Relaxed point defects in ZnZr8N4 (I4/m)

Each is one defect in a periodic cell, named by the atoms that it adds and removes. Nearby atoms may have rearranged, and its site needn't be the most stable one. Unless it was free, the lattice is the bulk crystal's, which may come from another functional.

One interstitial He atom (HeN20Zn5Zr40), relaxed in r2SCAN with the lattice free:
66
Lattice="-11.2582 -0.032 -0.0001 -5.6128 5.6934 8.2327 0.0652 22.8376 16.4654" pbc="T T T"
Zr -9.214 1.67 1.648
Zr -6.084 1.777 1.643
N -3.855 2.062 1.631
Zr -1.574 2.105 1.639
Zr -3.997 3.55 3.218
N -1.736 3.624 3.306
Zr -10.777 3.908 3.298
Zr -7.648 4.005 3.29
N -9.165 3.934 4.94
He -3.772 4.802 4.943
Zr -1.733 5.252 4.94
Zn -5.989 5.836 4.94
Zr -9.357 6.169 4.94
Zr -3.541 7.443 6.6
Zr -11.679 7.488 6.588
N -9.473 7.781 6.579
Zr -7.223 7.839 6.604
Zn -5.592 5.721 8.221
Zr -9.38 6.171 8.238
N -13.29 7.453 8.231
Zr -9.615 9.311 8.234
N -7.344 9.352 8.245
Zr -5.128 9.639 8.238
Zr -1.987 9.763 8.238
N -14.782 9.639 9.88
Zr -7.449 10.943 9.887
Zn -11.205 11.414 9.892
Zr -3.734 11.896 9.875
N -7.644 13.178 9.883
Zr -9.154 13.137 11.514
Zr -6.033 13.214 11.525
Zr -12.835 13.532 11.51
N -3.827 13.507 11.534
N -9.126 15.375 11.526
N -7.648 13.181 13.173
N -12.957 15.042 13.173
Zr -3.962 15.05 13.173
Zr -10.744 15.319 13.173
Zr -7.59 15.463 13.173
N -9.126 15.375 14.82
Zr -13.044 16.644 14.818
Zn -5.556 17.122 14.823
Zr -9.357 17.578 14.821
N -2.008 18.889 14.821
Zr -14.794 18.782 16.466
Zr -11.665 18.889 16.471
N -9.435 19.174 16.483
Zr -7.154 19.217 16.475
N -3.491 21.09 16.466
Zr -7.416 22.362 16.459
Zr -9.582 20.73 18.112
N -7.311 20.771 18.101
Zr -13.213 21.15 18.108
Zr -5.095 21.058 18.108
Zr -7.398 22.369 19.76
Zn -11.169 22.816 19.756
Zr -14.97 23.272 19.757
N -7.621 24.582 19.758
Zr -9.156 24.497 21.406
Zr -6.007 24.638 21.406
N -15.044 24.907 21.406
Zr -12.766 24.884 21.406
N -12.928 26.43 23.04
Zr -10.711 26.745 23.048
Zr -15.19 26.355 23.129
Zr -7.583 26.843 23.056

One interstitial C atom (CN20Zn5Zr40), relaxed in r2SCAN with the lattice free:
66
Lattice="-0.1087 11.2236 0 -5.6757 -5.5563 -8.2127 -0.2174 22.4472 16.4254" pbc="T T T"
Zr -5.352 9.343 -4.952
N -4.018 2.111 -4.927
Zr -4.041 3.659 -3.313
Zr -3.656 7.194 -3.311
N -3.755 9.478 -3.276
Zr -4.086 0.475 -3.223
Zr -1.751 2.018 -1.647
N -3.986 2.199 -1.647
Zr -1.793 5.172 -1.647
N -2.156 7.382 -1.647
Zr -5.326 9.197 -1.647
Zr -2.207 9.657 -1.647
Zr -4.194 11.699 -0.07
N -1.791 3.554 -0.006
Zr -3.656 7.194 0.017
Zr -0.555 7.508 -0.003
N -3.755 9.478 -0.017
Zn -0.118 11.22 0.006
Zr -4.15 14.883 0.019
N -2.158 7.387 1.648
Zr -2.237 9.664 1.621
Zr -1.851 13.23 1.628
N -4.127 13.335 1.634
Zr -1.794 5.16 1.651
Zr -5.352 9.343 1.658
Zr -0.56 7.54 3.261
N -3.755 9.497 3.272
Zn -0.119 11.22 3.252
Zr -4.119 11.723 3.268
N -1.894 14.772 3.286
Zr -4.171 14.877 3.291
Zr -3.785 18.443 3.298
Zr -2.257 9.689 4.902
Zr -1.871 13.224 4.9
N -4.121 13.329 4.925
N -2.267 18.628 4.936
Zr -5.467 20.599 4.922
Zr -1.827 16.408 4.989
Zn -0.119 11.22 6.566
N -1.927 14.684 6.566
Zr -4.162 14.866 6.566
C -0.173 16.832 6.566
Zr -3.814 18.45 6.566
Zr -0.696 18.91 6.566
N -3.866 20.725 6.566
Zr -4.228 22.935 6.566
Zr -1.827 16.408 8.143
Zr -1.871 13.224 8.232
N -2.267 18.628 8.196
Zr -5.467 20.599 8.21
Zr -2.366 20.913 8.23
N -4.23 24.553 8.207
Zr -3.785 18.443 9.834
N -2.003 25.996 9.846
Zr -4.279 26.101 9.841
Zr -0.669 18.764 9.871
N -3.863 20.72 9.86
Zn -0.227 22.443 9.88
Zr -4.228 22.947 9.864
N -2.267 18.61 11.484
Zr -2.345 20.887 11.511
Zr -1.959 24.454 11.504
Zr -2.011 27.607 11.481
Zr -0.663 18.731 13.135
Zn -0.227 22.443 13.126
N -2.009 26.001 13.138

One interstitial B atom (BN20Zn5Zr40), relaxed in r2SCAN with the lattice free:
66
Lattice="-11.3122 -0.0143 0 -5.6489 5.6841 8.2216 0.0287 22.7651 16.4432" pbc="T T T"
N -3.903 2.062 1.649
Zr -1.64 2.088 1.644
Zr -9.248 1.648 1.652
Zr -6.119 1.773 1.674
Zr -4.039 3.606 3.277
N -1.768 3.623 3.285
Zr -10.849 3.858 3.302
Zr -7.693 4.03 3.277
N -9.226 3.909 4.941
Zr -1.818 5.212 4.941
Zn -5.658 5.703 4.915
Zr -9.479 6.124 4.947
Zr -3.611 7.318 6.589
Zr -11.778 7.463 6.589
N -9.471 7.638 6.589
Zr -7.249 7.763 6.589
Zr -9.479 6.124 8.231
N -13.367 7.43 8.226
Zr -9.692 9.287 8.181
N -7.387 9.292 8.225
Zr -5.162 9.569 8.233
Zr -2.004 9.733 8.192
N -14.884 9.606 9.887
Zr -7.474 10.891 9.862
Zn -11.288 11.437 9.932
Zr -3.805 11.835 9.876
N -7.694 13.131 9.891
Zr -9.233 13.031 11.526
Zr -6.104 13.156 11.504
N -3.889 13.444 11.529
Zr -12.938 13.456 11.534
N -9.221 15.304 11.513
N -7.704 13.128 13.174
N -13.036 14.976 13.174
Zr -4.029 14.986 13.218
Zr -10.811 15.253 13.167
Zr -7.653 15.417 13.207
N -9.21 15.307 14.811
B -5.864 15.402 14.811
Zr -13.11 16.581 14.811
Zn -5.576 17.436 14.811
Zr -9.472 17.545 14.811
N -2.035 18.834 14.811
Zr -14.84 18.75 16.476
Zr -11.745 18.862 16.459
N -9.553 19.156 16.459
Zr -7.317 19.186 16.475
N -3.549 20.99 16.459
Zr -7.452 22.279 16.459
Zn -11.293 22.769 16.484
Zr -9.674 20.672 18.123
N -7.402 20.69 18.115
Zr -5.171 20.939 18.098
Zr -13.327 21.097 18.123
Zn -11.274 22.819 19.69
Zr -15.103 23.203 19.746
N -7.679 24.513 19.73
Zr -7.46 22.274 19.759
Zr -9.176 24.448 21.367
Zr -6.082 24.56 21.384
N -15.202 24.84 21.384
Zr -12.966 24.87 21.368
Zr -15.33 26.39 23.032
N -13.049 26.363 23.032
Zr -10.821 26.582 23.032
Zr -7.659 26.79 23.032

One interstitial F atom (FN20Zn5Zr40), relaxed in r2SCAN with the lattice free:
66
Lattice="-0.0743 11.2183 0 -5.7124 -5.5722 -8.2298 -0.1488 22.4366 16.4597" pbc="T T T"
Zn -5.699 -5.549 -8.202
Zr -5.309 9.416 -4.973
N -3.98 2.119 -4.939
Zr -3.967 0.512 -3.296
Zr -4.041 3.646 -3.296
Zr -3.535 7.258 -3.296
F -5.572 7.954 -3.296
N -3.638 9.572 -3.296
N -3.98 2.119 -1.654
Zr -1.778 5.18 -1.654
Zr -1.695 2.041 -1.645
N -2.102 7.399 -1.642
Zr -5.309 9.416 -1.62
Zr -2.151 9.683 -1.639
N -1.767 3.581 0
Zr -3.644 7.247 -0.008
Zr -0.509 7.509 -0.002
N -3.729 9.52 -0.015
Zr -4.034 11.736 -0.007
Zr -4.103 14.843 0.001
N -2.12 7.392 1.647
Zr -5.327 9.412 1.64
Zr -2.208 9.651 1.627
N -4.072 13.339 1.646
Zr -1.791 13.265 1.64
Zn -5.848 16.888 1.609
Zr -1.791 5.181 1.652
Zn -0.082 11.061 3.163
Zr -0.51 7.522 3.284
N -3.717 9.514 3.285
Zr -4.058 11.722 3.277
N -1.846 14.789 3.314
Zr -4.161 14.897 3.278
Zr -3.74 18.464 3.28
Zr -2.194 9.664 4.933
Zr -1.983 13.273 4.933
N -4.144 13.356 4.933
Zr -1.898 16.436 4.933
Zn -5.849 16.925 4.933
N -2.206 18.628 4.933
Zr -5.396 20.614 4.933
N -1.846 14.789 6.553
Zr -4.161 14.897 6.589
Zr -3.74 18.464 6.587
Zr -0.584 18.74 6.582
N -3.792 20.733 6.582
Zr -4.133 22.94 6.59
Zn -0.082 11.061 6.704
Zr -1.791 13.265 8.227
Zr -1.866 16.399 8.215
N -2.195 18.61 8.219
Zr -5.401 20.63 8.227
Zr -2.282 20.869 8.24
N -4.147 24.557 8.221
Zr -3.719 18.465 9.875
Zr -0.584 18.727 9.869
N -3.804 20.738 9.881
Zr -4.109 22.954 9.874
N -1.916 26.018 9.867
Zr -4.177 26.061 9.866
N -2.176 18.617 11.509
Zr -2.225 20.902 11.506
Zr -1.844 24.478 11.512
Zr -1.926 27.617 11.521
Zr -0.577 18.729 13.163
N -1.907 26.005 13.163

One interstitial Al atom (AlN20Zn5Zr40), relaxed in r2SCAN with the lattice free:
66
Lattice="-0.0428 11.337 0.0005 -5.7165 -5.6472 -8.2412 -0.0856 22.6743 16.4826" pbc="T T T"
N -4.02 2.119 -5.068
Zr -5.313 9.515 -5.067
Zr -3.948 0.492 -3.412
Zr -4.104 3.667 -3.423
Zr -3.67 7.327 -3.422
N -3.701 9.6 -3.414
N -4.019 2.122 -1.766
Zr -1.856 5.245 -1.767
N -2.116 7.457 -1.771
Zr -5.314 9.498 -1.762
Zr -1.798 2.148 -1.74
Zr -2.227 9.692 -1.732
N -1.792 3.632 -0.109
Zr -3.659 7.324 -0.103
Zr -0.497 7.541 -0.122
N -3.714 9.603 -0.092
Zr -3.99 11.828 -0.119
Zr -4.119 14.987 -0.099
Zr -1.824 5.226 1.525
N -2.086 7.457 1.505
Zr -5.31 9.51 1.53
Zr -2.14 9.742 1.524
N -4.013 13.414 1.52
Zr -1.723 13.395 1.519
Zr -4.01 14.903 3.149
Zr -3.622 18.705 3.143
Zr -0.496 7.541 3.174
N -3.694 9.601 3.18
Zn -0.046 11.351 3.164
Zr -3.966 11.812 3.178
N -1.789 14.936 3.173
Zr -2.14 9.729 4.82
N -3.972 13.384 4.826
Zr -1.705 13.389 4.818
Zr -1.862 16.564 4.83
Zn -5.694 18.14 4.826
N -2.151 18.792 4.827
Zr -5.361 20.875 4.828
Al -0.047 11.351 6.492
Zr -4.012 14.908 6.5
N -1.791 14.934 6.475
Zr -3.625 18.7 6.509
Zr -0.539 18.894 6.479
N -3.736 20.936 6.47
Zr -3.996 23.148 6.474
Zr -1.733 13.405 8.141
Zr -1.862 16.564 8.122
N -2.138 18.789 8.149
Zr -5.355 20.852 8.119
Zr -2.194 21.069 8.138
N -4.06 24.761 8.133
N -3.767 20.936 9.746
Zr -3.712 18.651 9.765
Zr -0.542 18.882 9.772
Zn -0.09 22.689 9.762
Zr -4.028 23.168 9.767
Zr -4.172 26.335 9.76
N -1.881 26.315 9.762
N -2.158 18.792 11.421
Zr -2.273 21.025 11.383
Zr -1.885 24.827 11.391
Zr -1.93 27.918 11.419
Zr -0.534 18.855 13.069
Zn -0.201 21.591 13.064
N -1.923 26.347 13.068
Zn -0.089 22.688 16.366
